Relaxed surfaces of NbSi2 (P6222)

Miller indices refer to the conventional cell with roughly a = 4.8 Å, c = 6.6 Å. A slab's termination, or an adsorbate's site, needn't be the most stable one. Unless it was free, the lattice is the bulk crystal's, which may come from another functional.

A (0001) slab (6 Nb and 12 Si atoms), relaxed in r2SCAN:
18
Lattice="4.7955 0 0 -2.3978 4.153 0 0 0 25.7454" pbc="T T F"
Si 3.559 0.701 7.361
Nb 1.199 2.077 7.434
Si -1.161 3.452 7.361
Si 1.126 0.666 9.554
Nb -1.199 2.077 9.612
Si 1.272 3.488 9.554
Nb 2.398 0 11.763
Si 0.011 1.318 11.782
Si 2.386 2.835 11.782
Si 3.648 0.649 13.963
Nb 1.199 2.077 13.982
Si -1.25 3.504 13.963
Nb -1.199 2.077 16.133
Si 1.139 0.642 16.192
Si 1.258 3.511 16.192
Nb 2.398 0 18.311
Si 0.011 1.422 18.384
Si 2.387 2.731 18.384

A (10-11) slab (9 Nb and 18 Si atoms), relaxed in r2SCAN:
27
Lattice="4.7955 0 0 2.3978 7.7804 0 0 0 25.3741" pbc="T T F"
Si 1.22 1.449 7.61
Si 4.797 7.108 8.119
Nb 3.651 1.672 8.633
Si 3.525 4.261 8.667
Nb 2.396 6.528 9.18
Nb 1.17 3.494 9.742
Si 1.283 0.895 9.911
Si 4.804 5.752 10.24
Si 3.537 0.217 10.889
Si 3.534 2.782 10.96
Si 2.386 4.967 11.531
Si 1.251 2.091 12.101
Nb 3.603 7.22 12.093
Nb 4.786 4.274 12.687
Nb 3.603 1.328 13.281
Si 6.047 6.457 13.273
Si 2.386 3.58 13.843
Si 3.534 5.766 14.414
Si 1.14 0.551 14.485
Si 4.804 2.796 15.134
Si 6.078 7.653 15.463
Nb 5.965 5.054 15.632
Nb 2.396 2.02 16.194
Si 3.525 4.287 16.707
Nb 3.651 6.876 16.741
Si 4.797 1.44 17.255
Si 6.015 7.099 17.764

A (11-21) slab (15 Nb and 30 Si atoms), relaxed in r2SCAN:
45
Lattice="8.1415 0 0 3.9044 7.1441 0 0 0 24.6545" pbc="T T F"
Si 10.469 7.026 7.454
Si 4.973 2.264 7.593
Nb 3.685 4.622 7.578
Si 3.458 0.212 7.795
Si 1.866 2.823 7.851
Nb 8.755 5.138 7.892
Si 4.744 6.829 8.148
Si 6.212 4.407 8.165
Nb 7.554 2.095 8.273
Si 3.734 2.99 9.647
Nb 5.143 0.644 9.749
Si 10.422 5.44 9.786
Nb 1.927 1.119 9.995
Si 7.304 5.85 10.013
Si 8.653 3.612 10.08
Si 6.206 2.945 10.364
Si 7.615 0.46 10.501
Nb 4.784 5.253 10.459
Si 9.064 6.153 11.922
Si 3.679 1.421 11.982
Nb 2.305 3.791 11.967
Si 8.715 1.873 12.327
Nb 7.265 4.317 12.327
Si 5.823 6.75 12.327
Nb 6.201 1.273 12.687
Si 4.792 3.619 12.732
Si 3.386 6.076 12.673
Si 2.341 2.16 14.154
Nb 7.634 6.944 14.195
Si 8.977 4.589 14.29
Si 7.219 2.762 14.574
Si 5.902 5.018 14.641
Nb 0.586 0.324 14.66
Si 4.766 2.085 14.868
Nb 3.365 4.418 14.906
Si 10.123 6.78 15.007
Nb 9.077 2.998 16.381
Si 2.366 0.59 16.506
Si 7.692 5.285 16.49
Si 7.261 1.194 16.804
Nb 5.831 3.404 16.763
Si 4.553 5.689 16.859
Nb 4.811 0.461 17.077
Si 10.166 5.344 17.062
Si 3.352 2.805 17.2

A (11-20) slab (15 Nb and 30 Si atoms), relaxed in r2SCAN with the first 18 atoms held:
45
Lattice="6.5792 0 0 0 8.3061 0 0 0 25.6297" pbc="T T F"
Si 1.097 3.495 10.927
Si 5.483 4.811 10.927
Si 1.097 0.658 11.046
Nb 5.483 2.077 10.987
Nb 1.097 6.23 10.987
Si 5.483 7.648 11.046
Si 3.29 1.315 12.186
Nb 3.29 4.153 12.186
Si 3.29 6.991 12.186
Si 5.483 0.658 13.325
Si 1.097 7.648 13.325
Nb 1.097 2.077 13.384
Si 5.483 3.495 13.444
Si 1.097 4.811 13.444
Nb 5.483 6.23 13.384
Nb 3.29 0 14.583
Si 3.29 2.838 14.583
Si 3.29 5.468 14.583
Si 3.488 1.248 7.325
Si 3.091 7.059 7.325
Nb 3.29 4.153 7.504
Si 5.534 0.72 8.528
Si 1.045 7.586 8.528
Si 5.49 3.531 8.649
Si 1.089 4.775 8.649
Nb 1.191 2.1 8.653
Nb 5.388 6.207 8.653
Nb 3.29 0 9.765
Si 3.317 2.849 9.78
Si 3.262 5.457 9.78
Si 1.09 3.494 15.721
Si 5.489 4.813 15.721
Si 1.097 0.652 15.837
Nb 5.493 2.078 15.768
Nb 1.086 6.228 15.768
Si 5.482 7.654 15.837
Si 3.322 1.384 17.037
Nb 3.29 4.153 16.975
Si 3.257 6.922 17.037
Nb 1.044 2.078 18.042
Nb 5.535 6.228 18.042
Si 5.492 0.607 18.062
Si 1.087 7.7 18.062
Si 5.519 3.484 18.151
Si 1.06 4.823 18.151

A (10-10) slab (18 Nb and 36 Si atoms), relaxed in r2SCAN:
54
Lattice="4.7955 0 0 0 13.1585 0 0 0 27.2391" pbc="T T F"
Nb 2.398 1.097 7.652
Si 1.206 3.223 8.077
Si 3.589 12.129 8.077
Si 3.434 5.701 8.396
Si 1.362 9.65 8.396
Si 0 1.097 8.725
Si 0 7.676 8.839
Nb 3.565 3.279 9.459
Nb 1.127 5.461 9.464
Nb 3.668 9.891 9.464
Nb 1.23 12.072 9.459
Si 2.398 7.676 10.189
Si 2.398 1.097 10.285
Si 1.238 3.272 10.856
Si 3.508 5.478 10.916
Si 1.288 9.873 10.916
Si 3.558 12.08 10.856
Nb 0 1.097 11.566
Nb 0 7.676 11.575
Si 3.52 3.276 12.184
Si 1.239 5.476 12.173
Si 3.557 9.875 12.173
Si 1.275 12.076 12.184
Si 2.398 1.097 12.899
Si 2.398 7.676 12.87
Nb 1.189 3.305 13.618
Nb 3.587 5.468 13.621
Nb 1.209 9.884 13.621
Nb 3.606 12.047 13.618
Si 0 7.676 14.341
Si 0 1.097 14.369
Si 3.636 3.296 15.066
Si 1.123 5.496 15.055
Si 3.673 9.855 15.055
Si 1.159 12.056 15.066
Nb 2.398 1.097 15.665
Nb 2.398 7.676 15.674
Si 1.11 3.294 16.323
Si 3.686 12.058 16.323
Si 3.635 5.5 16.383
Si 1.16 9.851 16.383
Si 0 7.676 16.954
Si 0 1.097 17.05
Nb 3.525 3.312 17.776
Nb 1.168 5.493 17.78
Nb 3.628 9.858 17.78
Nb 1.27 12.04 17.776
Si 2.398 1.097 18.401
Si 2.398 7.676 18.514
Si 1.036 3.071 18.843
Si 3.76 12.281 18.843
Si 3.604 5.55 19.162
Si 1.191 9.802 19.162
Nb 0 7.676 19.587

A (10-12) slab (12 Nb and 24 Si atoms), relaxed in r2SCAN:
36
Lattice="4.7955 0 0 0 10.5961 0 0 0 25.1375" pbc="T T F"
Si 3.62 2.595 7.604
Si 4.69 5.819 7.98
Si 3.648 8.403 8.267
Nb 1.204 1.834 8.362
Nb 2.388 4.72 8.745
Si 3.585 0.639 9.108
Nb 1.229 7.758 9.148
Si 4.781 3.759 9.457
Si 1.238 10.238 9.831
Si 3.602 6.641 10.029
Si 2.427 2.518 10.469
Si 1.132 5.609 10.817
Nb 3.625 9.132 10.858
Nb 0.007 1.499 11.289
Nb 3.597 4.486 11.71
Si 1.144 8.024 11.704
Si 2.378 0.446 12.078
Si 1.268 3.38 12.576
Si 3.665 6.982 12.562
Si 4.776 9.915 13.06
Si 3.542 2.338 13.434
Nb 1.199 5.876 13.428
Nb 2.405 8.863 13.848
Nb 1.227 1.229 14.28
Si 3.53 4.753 14.321
Si 0.029 7.843 14.669
Si 1.204 3.721 15.108
Si 3.635 0.123 15.307
Si 2.383 6.603 15.681
Nb 3.627 2.603 15.99
Si 1.188 9.722 16.03
Nb 4.785 5.642 16.392
Nb 3.602 8.528 16.776
Si 1.25 1.959 16.871
Si 2.292 4.543 17.158
Si 1.223 7.766 17.533

A (22-43) slab (30 Nb and 60 Si atoms), relaxed in r2SCAN:
90
Lattice="8.3061 0 0 4.153 14.9963 0 0 0 24.3525" pbc="T T F"
Si 0.578 0.411 7.377
Si 3.464 5.396 7.45
Nb 6.189 0.39 7.533
Si 1.554 2.775 7.462
Si 6.875 2.811 7.491
Nb 4.215 2.912 7.54
Si 3.532 0.364 7.567
Si 8.895 5.197 7.554
Nb 6.21 5.304 7.559
Si 4.848 7.238 8.431
Si 7.684 7.252 8.462
Si 5.742 9.792 8.453
Si 10.978 9.766 8.51
Si 7.666 12.311 8.538
Nb 2.053 7.234 8.55
Nb 8.352 9.831 8.554
Si 4.722 12.151 8.611
Nb 10.365 12.28 8.655
Si 8.948 14.247 9.442
Si 2.842 1.741 9.539
Si 7.638 4.254 9.503
Nb 6.221 14.227 9.511
Si 11.809 14.221 9.493
Si 5.449 1.731 9.573
Nb 8.316 1.749 9.552
Nb 2.074 4.228 9.591
Si 4.797 4.208 9.643
Si 8.945 6.207 10.52
Nb 4.184 8.639 10.498
Si 7.001 8.667 10.523
Si 3.496 6.136 10.639
Nb 6.23 6.159 10.607
Si 9.62 8.672 10.588
Si 3.499 11.166 10.56
Nb 6.212 11.171 10.639
Si 8.931 11.135 10.681
Si 1.327 0.585 11.639
Si 7.01 0.572 11.645
Si 3.493 3.103 11.628
Si 4.791 13.137 11.616
Nb 10.371 13.088 11.624
Nb 4.16 0.571 11.65
Nb 6.229 3.072 11.672
Si 8.967 3.057 11.707
Si 7.619 13.079 11.686
Si 4.814 5.039 12.645
Nb 2.076 5.023 12.68
Si 7.646 4.993 12.724
Si 2.857 7.524 12.707
Si 5.48 7.511 12.714
Nb 8.313 7.524 12.702
Si 4.791 9.955 12.736
Si 7.619 10.013 12.667
Nb 10.371 10.003 12.729
Nb 2.077 1.936 13.745
Si 7.649 1.959 13.714
Nb 6.212 11.921 13.713
Si 8.931 11.956 13.671
Si 4.792 1.889 13.833
Si 3.499 11.926 13.792
Si 7.001 14.425 13.83
Si 9.62 14.419 13.765
Nb 4.184 14.453 13.854
Si 8.95 3.888 14.71
Si 3.485 3.842 14.849
Nb 6.228 3.868 14.761
Nb 4.163 6.346 14.8
Si 6.995 6.354 14.814
Si 9.602 6.364 14.779
Nb 6.221 8.864 14.842
Si 8.948 8.845 14.91
Si 3.503 8.871 14.86
Nb 10.365 10.811 15.698
Si 4.722 10.941 15.741
Nb 6.206 0.862 15.802
Si 7.666 10.781 15.814
Nb 8.352 13.261 15.798
Si 10.978 13.326 15.843
Si 3.531 0.844 15.891
Si 0.695 0.858 15.922
Si 5.742 13.299 15.9
Nb 2.057 2.792 16.794
Si 4.742 2.898 16.799
Nb 8.368 5.184 16.812
Si 7.685 7.731 16.785
Nb 10.342 7.706 16.819
Si 7.617 2.699 16.903
Si 2.722 5.285 16.861
Si 5.707 5.32 16.89
Si 4.731 7.684 16.976

A (21-31) slab (21 Nb and 42 Si atoms), relaxed in r2SCAN with the first 24 atoms held:
63
Lattice="8.1415 0 0 1.0798 10.5409 0 0 0 25.3277" pbc="T T F"
Si 5.821 7.8 10.736
Nb 1.966 9.498 10.749
Nb 2.312 4.821 11.003
Si 3.378 7.199 11.194
Nb 7.269 5.415 11.258
Si 3.689 2.526 11.563
Si 0.575 3.031 11.78
Si 4.791 4.818 11.83
Si 5.172 0.138 11.971
Si 1.917 0.82 12.263
Nb 6.203 2.519 12.276
Nb 7.629 8.383 12.53
Si 7.615 0.22 12.721
Nb 4.444 8.977 12.785
Si 0.865 6.088 13.09
Si 5.892 6.593 13.306
Si 1.966 8.38 13.357
Si 2.347 3.7 13.497
Si 7.234 4.382 13.79
Nb 3.378 6.081 13.803
Nb 3.724 1.404 14.057
Si 4.791 3.782 14.248
Nb 0.54 1.998 14.312
Si 6.181 9.65 14.617
Si 6.523 0.029 7.402
Nb 7.56 2.255 7.918
Si 3.222 0.14 7.971
Nb 0.846 8.252 8.077
Si 0.745 0.039 8.192
Nb 5.931 8.77 8.302
Si 2.215 5.988 8.542
Si 7.223 6.502 8.714
Si 3.382 8.176 8.704
Si 3.746 3.608 9.053
Si 0.604 4.165 9.106
Nb 4.758 5.942 9.305
Nb 5.143 1.238 9.464
Nb 1.968 1.815 9.679
Si 6.207 3.627 9.653
Si 7.595 9.509 10.057
Si 7.609 1.245 10.343
Si 4.51 9.953 10.301
Si 0.923 7.116 10.437
Si 6.2 1.411 14.841
Si 3.086 10.144 14.889
Si 7.652 7.288 14.973
Nb 8.685 9.662 15.234
Si 4.418 7.955 15.291
Nb 0.886 4.979 15.543
Si 1.955 7.366 15.808
Nb 5.838 5.576 15.85
Si 2.305 2.631 16.149
Si 7.215 3.268 16.256
Si 3.362 4.946 16.388
Si 3.807 0.26 16.687
Nb 4.792 2.662 16.688
Si 0.636 0.795 16.883
Nb 6.295 8.501 17.019
Si 6.277 0.446 17.181
Si 7.943 6.47 17.289
Nb 3.029 9.122 17.307
Si 4.264 6.923 17.596
Si 8.695 8.838 17.879

A (21-30) slab (21 Nb and 42 Si atoms), relaxed in r2SCAN with the first 24 atoms held:
63
Lattice="6.5792 0 0 0 12.6878 0 0 0 26.0948" pbc="T T F"
Nb 3.29 4.984 11.066
Nb 1.097 11.328 11.066
Si 5.483 9.924 11.275
Si 1.097 8.632 11.524
Si 3.29 2.198 11.602
Nb 5.483 7.25 11.851
Si 3.29 12.302 12.099
Si 1.097 5.868 12.177
Si 5.483 4.577 12.426
Nb 1.097 3.172 12.635
Nb 3.29 9.516 12.635
Si 5.483 1.767 12.845
Si 1.097 0.476 13.093
Si 3.29 6.729 13.172
Nb 5.483 11.781 13.42
Si 3.29 4.146 13.669
Si 1.097 10.399 13.747
Si 5.483 9.108 13.996
Nb 3.29 1.359 14.205
Nb 1.097 7.703 14.205
Si 5.483 6.299 14.415
Si 1.097 5.007 14.663
Si 3.29 11.261 14.741
Nb 5.483 3.625 14.99
Si 3.054 11.032 7.663
Nb 3.266 8.551 8.039
Nb 1.077 2.188 8.145
Si 5.473 1.001 8.201
Si 1.011 12.273 8.446
Si 3.344 5.956 8.515
Nb 5.424 10.929 8.794
Si 3.282 3.183 8.871
Si 1.059 9.454 9.011
Si 5.486 8.243 9.241
Nb 3.246 0.41 9.471
Nb 1.102 6.803 9.609
Si 5.482 5.457 9.744
Si 1.088 4.084 9.931
Si 3.273 10.298 10.065
Nb 5.476 2.707 10.293
Si 3.301 7.758 10.525
Si 1.1 1.333 10.644
Si 5.477 0.045 10.82
Si 3.296 8.712 15.176
Si 1.09 2.242 15.298
Si 5.488 0.958 15.546
Nb 1.089 12.252 15.718
Nb 3.271 5.904 15.81
Si 5.502 10.843 15.924
Si 1.068 9.558 16.295
Si 3.313 3.182 16.362
Nb 5.421 8.173 16.546
Si 0.979 6.726 16.828
Si 3.269 0.462 16.887
Si 5.466 5.386 17.092
Nb 1.026 4.048 17.204
Nb 3.338 10.465 17.324
Si 5.479 2.582 17.505
Si 2.941 7.969 17.513
Si 1.12 1.422 17.724
Nb 5.578 12.628 17.976
Si 5.712 10.032 18.321
Si 1.204 11.441 18.356

A (10-13) slab (18 Nb and 36 Si atoms), relaxed in r2SCAN:
54
Lattice="4.7955 0 0 2.3978 14.0896 0 0 0 27.7409" pbc="T T F"
Si 3.472 1.621 7.591
Nb 1.023 0.592 8.245
Si 4.693 4.754 8.504
Si 5.783 13.553 8.754
Nb 2.36 3.529 9.065
Si 3.685 7.554 9.337
Si 3.743 12.274 9.422
Si 4.752 2.472 9.556
Nb 1.248 6.443 10.007
Nb 6.117 11.224 10.028
Si 2.366 1.063 10.379
Si 3.676 9.835 10.404
Si 3.611 5.252 10.604
Nb 2.401 13.987 10.992
Si 6.07 8.741 11.119
Si 1.116 4.037 11.257
Si 4.825 12.806 11.602
Nb 3.572 2.773 11.917
Nb 3.665 7.47 11.987
Si 2.454 11.453 12.274
Si 1.242 1.52 12.597
Si 1.181 6.25 12.584
Nb 4.825 10.299 12.854
Si 3.539 0.347 13.221
Si 3.684 5.065 13.217
Si 2.406 9.15 13.46
Nb 1.215 3.8 13.862
Nb 3.614 13.185 13.879
Si 4.804 7.835 14.281
Si 3.539 2.549 14.52
Si 6.081 11.92 14.524
Nb 2.427 6.686 14.887
Si 1.241 1.375 15.144
Si 3.578 10.735 15.157
Si 4.851 5.532 15.467
Nb 3.571 0.123 15.824
Nb 6.063 9.515 15.754
Si 2.428 4.179 16.139
Si 3.514 12.948 16.484
Si 3.672 8.244 16.621
Nb 4.799 2.998 16.749
Si 6.008 11.733 17.137
Si 1.279 7.15 17.337
Si 2.366 1.833 17.362
Nb 3.719 5.762 17.713
Nb 3.645 10.542 17.734
Si 4.752 0.424 18.184
Si 1.345 4.712 18.319
Si 6.082 9.431 18.404
Nb 4.757 13.457 18.675
Si 3.385 3.432 18.987
Si 2.295 12.232 19.237
Nb 1.023 2.304 19.495
Si 3.472 1.275 20.149

A (11-22) slab (18 Nb and 36 Si atoms), relaxed in r2SCAN:
54
Lattice="8.1415 0 0 0 8.3061 0 0 0 25.2108" pbc="T T F"
Si 0.174 7.725 7.373
Nb 0.192 2.109 7.531
Si 0.13 4.769 7.557
Si 2.605 1.435 7.764
Nb 2.659 4.089 7.844
Si 2.523 6.746 7.753
Si 5.134 4.775 8.121
Nb 5.062 2.098 8.227
Si 4.928 7.748 8.156
Si 6.884 0.652 9.303
Si 6.929 3.494 9.277
Nb 6.9 6.239 9.316
Si 1.246 2.859 9.721
Si 1.249 5.466 9.682
Nb 1.262 8.3 9.683
Si 3.749 0.662 9.989
Nb 3.722 6.24 10.048
Si 3.682 3.514 10.112
Nb 5.504 2.079 11.317
Si 5.535 7.657 11.262
Si 5.472 4.819 11.359
Si 7.971 1.295 11.618
Nb 7.956 4.144 11.637
Si 7.965 6.978 11.603
Si 2.333 4.819 11.937
Nb 2.3 2.082 11.98
Si 2.267 7.647 12.009
Si 4.129 3.494 13.202
Nb 4.096 6.235 13.231
Si 4.063 0.666 13.274
Si 6.573 2.825 13.608
Si 6.567 5.448 13.593
Nb 6.582 8.297 13.574
Si 0.925 0.666 13.852
Si 0.861 3.504 13.949
Nb 0.893 6.232 13.894
Si 2.715 7.667 15.098
Nb 2.675 2.087 15.163
Si 2.648 4.816 15.222
Si 5.148 1.313 15.528
Nb 5.135 4.147 15.527
Si 5.15 7.012 15.49
Nb 7.638 2.086 15.895
Si 7.654 4.805 15.908
Si 7.609 7.647 15.934
Nb 1.335 6.251 16.984
Si 1.262 0.622 17.09
Si 1.468 3.595 17.055
Si 3.791 5.588 17.446
Nb 3.738 8.242 17.366
Si 3.874 2.593 17.458
Si 6.267 0.616 17.653
Nb 6.204 6.263 17.68
Si 6.223 3.572 17.838
